Relaxed structures: P4/nmm CuMnAs(001) on P63/mmc Mg(0001)

3 cells of CuMnAs(001) on 5 of Mg(0001), with [110] along [1-100]; the film is strained by +1.9% and −2.0% in the plane and +0.0% along its normal. The learned potential PET-MAD placed the film on the substrate, for up to three pairs of terminations. DFT then relaxed up to 6 Å on each side of the interface, with the rest of the substrate held and the rest of the film rigid, and the same atoms of each slab alone.

The interface (12 As, 12 Cu, 25 Mg and 12 Mn atoms), relaxed in r2SCAN+rVV10:
61
Lattice="0 5.4417 0 -7.8544 -2.7208 0 0 0 38.4" pbc="T T F"
Mg -6.283 -1.814 7.532
Mg -4.713 0.907 7.532
Mg -1.571 0.907 7.532
Mg -3.142 3.628 7.532
Mg 0 3.628 7.532
Mg -7.853 -0.908 10.148
Mg -4.711 -0.908 10.148
Mg -6.282 1.813 10.148
Mg -3.14 1.813 10.148
Mg -1.57 4.534 10.148
Mg -6.284 -1.814 12.745
Mg -4.713 0.907 12.745
Mg -1.571 0.907 12.745
Mg -3.142 3.628 12.745
Mg 0 3.628 12.745
Mg -7.844 -0.911 15.308
Mg -4.734 -0.918 15.302
Mg -6.311 1.821 15.316
Mg -3.12 1.835 15.325
Mg -1.614 4.548 15.317
Mg -4.682 0.863 17.829
Mg -0.128 3.584 17.86
Mg -6.254 -1.845 17.961
Mg -1.419 0.869 17.955
Mg -3.264 3.59 17.98
Cu -7.514 -0.56 19.998
Cu -4.85 -0.564 19.997
Cu -2.228 -0.523 20.026
Cu -2.261 2.23 20.029
Cu -7.487 2.254 20.008
Cu -4.854 2.266 20.005
As -3.57 0.849 21.636
As -6.177 -1.866 21.66
As -0.917 3.571 21.651
Mn -6.169 0.851 22.091
Mn -0.955 0.851 22.105
Mn -3.543 3.575 22.105
Mn -6.176 -1.868 24.143
Mn -3.557 0.849 24.128
Mn -0.938 3.574 24.137
As -6.174 0.851 24.595
As -0.94 0.853 24.601
As -3.556 3.571 24.6
Cu -7.484 -0.509 26.271
Cu -4.866 -0.509 26.271
Cu -2.248 -0.509 26.271
Cu -7.484 2.212 26.271
Cu -4.866 2.212 26.271
Cu -2.248 2.212 26.271
As -6.175 -1.869 27.927
As -3.557 0.852 27.927
As -0.939 3.573 27.927
Mn -6.175 0.852 28.402
Mn -0.939 0.852 28.402
Mn -3.557 3.573 28.402
Mn -6.175 -1.869 30.412
Mn -3.557 0.852 30.412
Mn -0.939 3.573 30.412
As -6.175 0.852 30.887
As -0.939 0.852 30.887
As -3.557 3.573 30.887

The strained slab of P4/nmm CuMnAs(001) alone (12 As, 12 Cu and 12 Mn atoms), relaxed in r2SCAN+rVV10:
36
Lattice="0 5.4417 0 -7.8544 -2.7208 0 0 0 24" pbc="T T F"
Cu -7.482 -0.511 6.667
Cu -4.863 -0.51 6.666
Cu -2.245 -0.511 6.667
Cu -7.482 2.21 6.666
Cu -4.863 2.21 6.667
Cu -2.245 2.211 6.666
As -6.172 -1.871 8.2
As -3.554 0.85 8.2
As -0.936 3.571 8.2
Mn -6.173 0.85 8.623
Mn -0.937 0.85 8.623
Mn -3.555 3.571 8.623
Mn -6.176 -1.868 10.692
Mn -3.557 0.853 10.692
Mn -0.939 3.574 10.692
As -6.176 0.853 11.146
As -0.939 0.853 11.146
As -3.558 3.574 11.146
Cu -7.485 -0.506 12.828
Cu -4.867 -0.506 12.828
Cu -2.249 -0.506 12.828
Cu -7.485 2.214 12.828
Cu -4.867 2.214 12.828
Cu -2.249 2.214 12.828
As -6.176 -1.867 14.484
As -3.558 0.854 14.484
As -0.94 3.575 14.484
Mn -6.176 0.854 14.959
Mn -0.94 0.854 14.959
Mn -3.558 3.575 14.959
Mn -6.176 -1.867 16.969
Mn -3.558 0.854 16.969
Mn -0.94 3.575 16.969
As -6.176 0.854 17.444
As -0.94 0.854 17.444
As -3.558 3.575 17.444

The interface (12 As, 12 Cu, 25 Mg and 12 Mn atoms), relaxed in r2SCAN+rVV10:
61
Lattice="0 5.4417 0 -7.8544 -2.7208 0 0 0 38.4" pbc="T T F"
Mg -6.283 -1.814 7.504
Mg -4.713 0.907 7.504
Mg -1.571 0.907 7.504
Mg -3.142 3.628 7.504
Mg 0 3.628 7.504
Mg -7.853 -0.908 10.12
Mg -4.711 -0.908 10.12
Mg -6.282 1.813 10.12
Mg -3.14 1.813 10.12
Mg -1.57 4.534 10.12
Mg -6.284 -1.814 12.717
Mg -4.713 0.907 12.717
Mg -1.571 0.907 12.717
Mg -3.142 3.628 12.717
Mg 0 3.628 12.717
Mg -4.756 -0.883 15.288
Mg -6.278 1.812 15.288
Mg -3.154 1.821 15.293
Mg -0.028 1.802 15.288
Mg -1.558 4.545 15.286
Mg -3.158 3.701 17.744
Mg -6.378 -1.885 17.845
Mg -7.771 0.837 17.822
Mg -4.656 0.94 17.928
Mg -1.624 0.925 17.929
As -5.727 -0.461 20.011
As -3.104 2.266 19.989
As -0.482 4.981 20.011
Mn -3.103 -0.446 20.45
Mn -5.729 2.252 20.468
Mn -0.481 2.254 20.468
Mn -5.723 -0.459 22.492
Mn -3.102 2.265 22.481
Mn -0.482 4.984 22.491
As -3.102 -0.459 22.964
As -5.718 2.264 22.976
As -0.487 2.263 22.975
Cu -7.03 -1.819 24.623
Cu -7.028 0.902 24.624
Cu -4.409 0.902 24.621
Cu -1.795 0.902 24.622
Cu -4.41 3.626 24.624
Cu -1.794 3.626 24.623
As -5.72 -0.457 26.272
As -3.102 2.264 26.272
As -0.484 4.984 26.272
Mn -3.102 -0.457 26.747
Mn -5.72 2.264 26.747
Mn -0.484 2.264 26.747
Mn -5.72 -0.457 28.757
Mn -3.102 2.264 28.757
Mn -0.484 4.984 28.757
As -3.102 -0.457 29.232
As -5.72 2.264 29.232
As -0.484 2.264 29.232
Cu -7.029 -1.818 30.888
Cu -7.029 0.903 30.888
Cu -4.411 0.903 30.888
Cu -1.793 0.903 30.888
Cu -4.411 3.624 30.888
Cu -1.793 3.624 30.888

The strained slab of P4/nmm CuMnAs(001) alone (12 As, 12 Cu and 12 Mn atoms), relaxed in r2SCAN+rVV10:
36
Lattice="0 5.4417 0 -7.8544 -2.7208 0 0 0 24" pbc="T T F"
As -5.718 -0.467 6.511
As -3.099 2.254 6.511
As -0.481 4.975 6.511
Mn -3.099 -0.467 6.918
Mn -5.717 2.254 6.918
Mn -0.481 2.254 6.918
Mn -5.72 -0.462 9
Mn -3.102 2.259 9
Mn -0.483 4.98 9
As -3.102 -0.461 9.528
As -5.72 2.259 9.528
As -0.484 2.259 9.528
Cu -7.03 -1.821 11.167
Cu -7.03 0.9 11.172
Cu -4.412 0.9 11.167
Cu -1.794 0.9 11.172
Cu -4.412 3.621 11.172
Cu -1.794 3.62 11.167
As -5.722 -0.46 12.828
As -3.103 2.261 12.828
As -0.485 4.982 12.828
Mn -3.103 -0.46 13.303
Mn -5.722 2.261 13.303
Mn -0.485 2.261 13.303
Mn -5.722 -0.46 15.313
Mn -3.103 2.261 15.313
Mn -0.485 4.982 15.313
As -3.103 -0.46 15.788
As -5.722 2.261 15.788
As -0.485 2.261 15.788
Cu -7.031 -1.82 17.444
Cu -7.031 0.901 17.444
Cu -4.413 0.901 17.444
Cu -1.794 0.901 17.444
Cu -4.413 3.622 17.444
Cu -1.794 3.622 17.444
